Relaxed structures: Fm-3m Ni(100) on Fm-3m Th(100)

2 cells of Ni(100) on 1 of Th(100), with [010] along [011]; the film is strained by +2.4% and +2.4% in the plane and −2.6% along its normal. The learned potential PET-MAD placed the film on the substrate, for up to three pairs of terminations. DFT then relaxed up to 6 Å on each side of the interface, with the rest of the substrate held and the rest of the film rigid, and the same atoms of each slab alone.

The interface (Ni14Th5), relaxed in r2SCAN+rVV10:
19
Lattice="3.551 0 0 0 3.551 0 0 0 35.84" pbc="T T F"
Th 0.003 0.007 7.024
Th 1.776 1.78 9.341
Th 0 0 11.692
Th 1.778 1.779 14.1
Th 0.008 0.006 16.676
Ni 1.777 0.033 18.74
Ni 0 1.804 18.741
Ni 0.002 0.03 20.437
Ni 1.777 1.807 20.409
Ni 1.777 0.031 22.088
Ni 0.002 1.807 22.088
Ni 0.002 0.031 23.768
Ni 1.777 1.807 23.768
Ni 1.777 0.031 25.457
Ni 0.002 1.807 25.457
Ni 0.002 0.031 27.146
Ni 1.777 1.807 27.146
Ni 1.777 0.031 28.836
Ni 0.002 1.807 28.836

The strained slab of Fm-3m Ni(100) alone (Ni14), relaxed in r2SCAN+rVV10:
14
Lattice="3.551 0 0 0 3.551 0 0 0 24" pbc="T T F"
Ni 1.777 0.032 6.989
Ni 0.002 1.808 6.989
Ni 0.002 0.032 8.605
Ni 1.777 1.808 8.605
Ni 1.777 0.032 10.311
Ni 0.002 1.808 10.311
Ni 0.002 0.032 12
Ni 1.777 1.808 12
Ni 1.777 0.032 13.689
Ni 0.002 1.808 13.689
Ni 0.002 0.032 15.379
Ni 1.777 1.808 15.379
Ni 1.777 0.032 17.068
Ni 0.002 1.808 17.068
